Relaxed point defects in Sr3Hf2O7 (Ccce)

Each is one defect in a periodic cell, named by the atoms that it adds and removes. Nearby atoms may have rearranged, and its site needn't be the most stable one. Unless it was free, the lattice is the bulk crystal's, which may come from another functional.

One interstitial H atom (HHf8O28Sr12, net moment 1 μB), relaxed in r2SCAN with the lattice free:
49
Lattice="-2.8827 -10.5754 -0.0009 -2.9044 10.581 -5.7904 2.8871 -10.577 -5.7748" pbc="T T T"
O 0.076 -1.16 -10.254
Sr -2.935 -9.295 -10.146
Sr -2.807 -5.345 -10.086
Hf -0.016 -3.236 -10.1
O -0.074 -5.294 -9.837
O -1.221 -13.725 -8.91
O -1.691 -7.484 -8.921
O -1.276 -3.015 -8.492
O -1.675 3.413 -8.499
Hf -2.906 -7.384 -7.263
O -2.603 -5.295 -7.257
Hf -2.905 -3.217 -7.254
O -3.213 -1.161 -7.309
Sr -2.951 1.309 -7.259
Hf 0 -13.804 -7.244
O -3.187 -9.447 -7.186
Sr 0.003 -5.433 -7.245
Sr 0.078 -1.347 -7.184
Sr 0.185 -9.367 -7.126
O -0.236 -11.766 -6.973
O -1.69 -14.111 -6.031
O -1.245 -7.56 -6.014
O -4.547 -3.459 -5.995
O -4.133 3.469 -6.027
O 1.235 -13.924 -5.577
O 1.596 -7.05 -5.625
O -1.667 -3.021 -5.588
O -1.244 3.434 -5.589
O -2.932 1.174 -4.693
O -2.521 -11.737 -4.58
Sr -3.024 -9.154 -4.513
O 0.316 -9.456 -4.416
Hf -0.011 -7.427 -4.351
Sr -2.98 -5.224 -4.386
Hf -0.018 -3.368 -4.365
Sr -3.011 -1.267 -4.399
Hf -2.924 3.192 -4.376
Sr 0.053 -11.928 -4.306
O -0.4 -5.333 -4.291
H -0.341 -0.851 -3.875
O -1.236 -14.041 -3.145
O -1.619 -7.698 -3.081
O -1.195 -3.016 -2.69
O -1.637 3.056 -2.736
O -2.78 -5.296 -1.792
Hf -2.874 -7.372 -1.463
Sr -0.061 -5.26 -1.516
Sr 0.039 -1.279 -1.285
O -2.937 -9.385 -1.052

One interstitial H atom (HHf16O56Sr24, charge +1), loosely relaxed in r2SCAN:
97
Lattice="0 0 11.457 2.8643 -10.6428 5.7285 11.4573 0 5.7285" pbc="T T T"
O 1.19 -3.119 3.097
O 3.061 -1.158 4.225
O 2.665 -5.324 4.263
Hf 2.866 -3.236 4.283
Sr 5.675 -1.295 4.364
O 4.519 -3.385 5.508
O 4.071 -7.212 5.942
O 1.665 -3.152 5.947
O 7.399 -3.085 5.97
Sr 2.881 -9.326 7.061
Hf 5.723 -7.385 7.134
O 5.967 -5.311 7.143
O 11.249 -1.168 7.107
O 5.493 -1.145 7.126
O 5.492 -9.475 7.161
Sr 2.832 -5.329 7.155
Sr 8.575 -5.336 7.161
Hf 5.74 -3.213 7.168
Hf 11.444 -3.238 7.174
Sr 2.898 -1.463 7.283
Sr 8.674 -1.316 7.252
O 7.34 -7.566 8.41
O 9.78 -3.454 8.37
O 4.082 -3.449 8.379
O 4.514 -7.211 8.806
O 10.216 -7.219 8.819
O 1.226 -3.092 8.804
O 6.915 -3.121 8.841
Sr 5.642 -9.344 9.752
Sr 11.427 -9.33 9.941
Sr 5.711 -5.256 9.944
O 8.887 -9.505 9.994
Hf 8.576 -7.456 10.045
Hf 2.866 -7.402 10.015
Sr 11.492 -5.323 10.009
Hf 8.583 -3.247 10.045
O 3.067 -1.164 9.987
O 8.813 -1.179 9.958
O 3.08 -9.476 10.086
O 8.284 -5.363 10.114
O 2.645 -5.321 10.053
Hf 2.863 -3.242 10.052
Sr 5.674 -1.3 10.083
Sr 11.405 -1.316 10.086
O 12.669 -7.515 11.218
O 4.538 -3.396 11.229
O 10.25 -3.443 11.228
O 6.938 -7.886 11.325
O 9.793 -7.259 11.7
O 4.09 -7.245 11.7
O 1.663 -3.121 11.698
O 7.409 -3.052 11.709
H 6.136 -9.521 12.309
Sr 2.846 -9.316 12.788
O 6.03 -5.306 12.809
O 11.27 -1.16 12.794
O 5.507 -1.143 12.837
Sr 8.753 -9.312 12.896
Hf 11.478 -7.404 12.88
Hf 5.749 -7.25 12.889
Sr 2.799 -5.31 12.879
Sr 8.646 -5.283 12.878
O 11.662 -5.323 12.91
Hf 5.74 -3.177 12.898
Hf 11.457 -3.235 12.89
Sr 2.909 -1.32 12.945
O 5.478 -9.592 13.004
O 11.307 -9.485 12.952
Sr 8.671 -1.298 12.972
O 7.373 -7.566 14.097
O 13.137 -7.514 14.087
O 4.072 -3.436 14.072
O 9.803 -3.388 14.092
O 4.561 -7.255 14.538
O 10.257 -7.252 14.545
O 6.911 -3.117 14.572
Sr 5.688 -9.324 15.741
Sr 11.417 -9.334 15.691
Hf 2.869 -7.402 15.73
Hf 8.595 -7.407 15.743
O 8.376 -5.319 15.744
Sr 11.476 -5.324 15.749
O 8.817 -1.159 15.69
O 3.083 -9.478 15.801
O 8.81 -9.481 15.789
Sr 5.756 -5.293 15.798
Hf 8.595 -3.222 15.764
Sr 11.406 -1.317 15.818
O 6.939 -7.521 16.962
O 12.662 -7.532 16.96
O 10.259 -3.412 16.951
O 9.791 -7.24 17.417
Sr 8.669 -9.319 18.588
Hf 11.449 -7.397 18.611
O 11.674 -5.323 18.619
O 11.284 -9.476 18.666
O 13.123 -7.523 19.812

One interstitial H atom (HHf16O56Sr24, charge -1), loosely relaxed in r2SCAN:
97
Lattice="0 0 11.457 2.8643 -10.6428 5.7285 11.4573 0 5.7285" pbc="T T T"
O 1.18 -3.429 3.125
O 2.7 -1.163 4.23
Hf 2.872 -3.235 4.304
Sr 5.816 -1.273 4.311
O 3.086 -5.3 4.498
O 4.555 -3.064 5.488
O 4.067 -7.536 5.985
O 7.417 -3.354 5.964
O 1.693 -3.31 5.999
O 5.927 -9.464 7.141
O 5.543 -5.297 7.095
Sr 8.657 -5.349 7.09
Hf 11.479 -3.252 7.143
Sr 8.638 -1.312 7.127
Sr 2.822 -9.329 7.235
Hf 5.747 -7.387 7.161
Sr 2.906 -5.283 7.157
Hf 5.747 -3.2 7.167
Sr 2.812 -1.286 7.156
O 5.952 -1.136 7.233
O 11.59 -1.173 7.299
O 7.432 -7.213 8.335
O 9.789 -3.377 8.305
O 4.038 -3.162 8.325
O 10.286 -7.359 8.843
O 1.185 -3.4 8.85
O 4.583 -7.432 8.851
O 6.91 -3.378 8.854
O 8.7 -1.183 9.664
O 2.769 -9.465 9.902
Sr 11.493 -1.292 9.928
O 2.622 -1.126 9.945
O 8.442 -9.449 9.964
Hf 2.884 -7.401 10.029
Hf 8.597 -7.382 10.035
Sr 5.721 -5.31 10.023
Hf 2.885 -3.182 10.021
Hf 8.624 -3.2 9.994
Sr 5.91 -1.217 9.981
Sr 5.77 -9.323 10.059
Sr 11.528 -9.295 10.062
O 3.062 -5.291 10.108
Sr 11.406 -5.302 10.058
O 8.709 -5.292 10.197
O 6.897 -7.32 11.176
O 12.638 -7.253 11.198
O 10.298 -3.118 11.195
O 4.549 -2.981 11.207
O 4.048 -7.499 11.712
O 9.785 -7.507 11.707
O 1.718 -3.291 11.718
O 7.397 -3.084 11.68
O 5.588 -5.276 12.687
O 11.708 -9.462 12.812
Sr 2.909 -5.301 12.823
O 11.264 -5.305 12.849
O 5.902 -9.441 12.876
Sr 8.507 -9.306 12.931
Hf 5.745 -7.354 12.878
Hf 11.463 -7.404 12.89
Sr 8.615 -5.226 12.856
Hf 5.715 -3.19 12.897
Hf 11.46 -3.212 12.887
Sr 2.888 -1.313 12.927
Sr 2.863 -9.289 13.016
Sr 8.511 -1.191 12.963
O 11.655 -1.138 12.999
O 5.632 -1.188 13.285
O 7.425 -7.111 14.037
O 13.156 -7.206 14.069
O 4.01 -3.346 14.066
O 9.771 -3.141 14.058
O 6.945 -3.445 14.545
O 10.3 -7.526 14.572
O 4.561 -7.389 14.565
O 8.229 -9.418 15.477
O 2.718 -9.436 15.665
Hf 8.596 -7.415 15.731
Sr 11.463 -5.351 15.748
Hf 8.616 -3.234 15.749
Sr 11.532 -1.287 15.678
O 8.401 -1.15 15.694
Sr 11.5 -9.376 15.82
Sr 5.737 -9.306 15.797
Hf 2.871 -7.35 15.775
Sr 5.698 -5.284 15.795
O 8.859 -5.315 15.826
O 12.663 -7.358 16.929
O 6.936 -7.243 16.931
O 10.283 -3.048 16.933
H 10.023 -10.562 17.203
O 9.812 -7.605 17.409
O 11.328 -5.328 18.415
Hf 11.488 -7.403 18.629
Sr 8.54 -9.384 18.681
O 11.823 -9.414 18.884
O 13.165 -7.106 19.819

One interstitial He atom (HeHf16O56Sr24), relaxed in r2SCAN with the lattice free:
97
Lattice="11.6131 -0.0009 -0.0163 -2.9123 10.4496 5.7328 0.0018 -20.9432 0.0826" pbc="T T T"
O 10.362 -13.847 0.248
O 4.153 -7.498 0.223
O 9.96 -7.497 0.216
O 7.452 -3.358 0.203
O 1.648 -3.251 0.213
O 1.257 -18.071 0.257
O 7.062 -18.003 0.258
O 4.563 -13.831 0.254
O 2.608 -15.732 1.385
O 8.377 -15.711 1.425
Sr 5.731 -11.763 1.418
O 0.296 -9.342 1.444
O 6.085 -9.343 1.39
O -0.285 -5.214 1.358
Sr 2.905 -5.198 1.441
O 5.471 -5.221 1.365
Sr 8.739 -5.22 1.437
Hf 5.802 -3.159 1.438
Sr 8.644 -1.3 1.398
O 8.997 1.113 1.398
Hf 2.901 -17.808 1.504
Hf 8.7 -17.773 1.51
Sr 0.034 -15.708 1.481
Sr 5.816 -15.699 1.49
Hf 2.9 -13.662 1.476
Hf 8.708 -13.649 1.464
Sr -0.057 -11.773 1.462
Sr 2.835 -9.171 1.55
Sr 8.615 -9.173 1.529
Hf -0.005 -7.281 1.468
Hf 5.804 -7.285 1.466
Hf -0.013 -3.138 1.455
Sr 2.835 -1.295 1.489
O 3.249 1.103 1.5
O 3.175 -11.601 1.595
O 9.003 -11.593 1.571
O 6.113 -1.116 1.606
Sr -0.123 1.313 1.629
Sr 5.748 1.293 1.559
O 0.249 -1.109 1.715
O 1.257 -13.58 2.732
O 7.063 -13.474 2.737
O 1.645 -7.046 2.714
O 7.449 -7.011 2.697
O 9.93 -3.088 2.675
O 4.147 -3.042 2.698
O -1.266 3.436 2.684
O 4.545 3.44 2.673
O 4.166 -13.918 3.125
O 9.956 -13.914 3.124
O -1.244 -7.417 3.114
O 4.573 -7.432 3.113
O 1.262 -3.452 3.093
O 7.054 -3.447 3.093
O 1.636 3.047 3.063
O 7.456 3.018 3.065
O 8.355 -9.362 4.118
Sr 2.971 -11.774 4.248
Sr 8.77 -11.778 4.182
O -0.253 -11.583 4.211
O 2.638 -9.365 4.191
Sr 5.891 -1.305 4.248
O -0.305 1.124 4.235
O 5.523 1.118 4.226
Sr 0.13 -9.167 4.302
Sr 5.792 -5.264 4.349
Hf 2.904 -3.188 4.339
Hf 8.708 -3.194 4.328
Sr 0.07 -1.299 4.275
Hf -0.003 3.182 4.344
Hf 5.803 3.177 4.32
Sr 2.864 5.225 4.314
Sr 8.689 5.222 4.304
Hf -0.001 7.323 4.289
Hf 5.806 7.308 4.288
O 5.481 -11.59 4.393
Sr 5.853 -9.187 4.419
Hf 2.916 -7.311 4.361
Hf 8.705 -7.338 4.351
Sr -0.029 -5.261 4.368
O 3.215 -5.251 4.429
O 9.015 -5.265 4.443
O 2.61 -1.127 4.356
O 8.425 -1.137 4.363
Sr 2.975 1.298 4.369
Sr 8.761 1.286 4.392
O 0.287 5.246 4.424
O 6.139 5.243 4.369
O 4.15 3.378 5.546
O 7.447 7.568 5.541
O 1.25 -7.163 5.585
O 7.059 -7.135 5.594
O -1.253 -2.983 5.583
O 4.549 -2.968 5.579
O -1.665 3.36 5.553
O 1.629 7.564 5.555
He -1.552 -10.197 5.796
